Relaxed point defects in BaTiO3 (Amm2)

Each is one defect in a periodic cell, named by the atoms that it adds and removes. Nearby atoms may have rearranged, and its site needn't be the most stable one. Unless it was free, the lattice is the bulk crystal's, which may come from another functional.

One interstitial Li atom (Ba12LiO36Ti12, charge +1), loosely relaxed in r2SCAN:
61
Lattice="-7.9264 0 -5.7488 -3.9632 -8.5744 -2.8744 -3.9632 -2.8581 8.6232" pbc="T T T"
O -9.866 -7.224 -7.131
O -9.9 -4.271 -7.12
Ti -9.879 -8.635 -5.861
O -11.852 -8.599 -5.708
O -7.914 -8.588 -5.673
O -7.91 -2.862 -5.687
O -13.842 -10.014 -4.206
O -9.898 -7.106 -4.241
O -5.952 -7.124 -4.229
O -9.949 -4.308 -4.24
O -5.926 -4.324 -4.249
O -5.912 -1.431 -4.236
Ti -9.903 -5.747 -2.977
Ti -5.97 -5.718 -3.005
Ba -11.855 -8.592 -2.916
Ba -7.928 -8.601 -2.874
Ba -7.933 -2.872 -2.896
O -7.911 -5.703 -2.839
O -13.818 -9.967 -1.364
O -5.939 -7.2 -1.382
O -9.908 -7.137 -1.377
O -5.915 -4.272 -1.369
O -5.901 -1.487 -1.358
O -9.875 -9.933 -1.321
O -9.887 -4.218 -1.335
O -1.992 -1.473 -1.334
Ba -3.936 -5.926 -0.252
Ti -13.844 -8.575 -0.137
Ti -5.94 -8.587 -0.1
Ti -9.933 -8.532 -0.102
Ti -9.88 -2.868 -0.056
Ti -5.941 -2.898 -0.104
Ti -1.984 -2.893 -0.097
Ba -11.885 -5.686 -0.025
Ba -7.908 -5.719 -0.028
O -11.864 -8.55 0.052
O -7.9 -8.535 0.084
O -7.874 -2.868 0.073
O -3.935 -2.933 0.129
O -9.894 -7.088 1.507
O -5.899 -7.095 1.506
O -9.883 -4.304 1.525
O -5.848 -4.304 1.51
Li -3.944 -4.303 1.47
O -1.99 -1.401 1.545
O -9.918 -10.006 1.566
Ba -11.893 -8.574 2.843
Ti -9.921 -5.719 2.77
Ti -5.949 -5.738 2.771
Ba -11.883 -2.893 2.833
Ba -7.921 -8.552 2.877
O -7.877 -5.707 2.914
O -3.928 -5.646 2.882
Ba -7.881 -2.863 2.856
Ba -3.974 -2.638 3.11
O -5.894 -7.167 4.357
O -5.924 -4.226 4.414
O -7.888 -8.593 5.747
Ba -7.899 -5.74 5.728
Ti -5.974 -2.861 5.694
O -3.935 -2.835 5.837
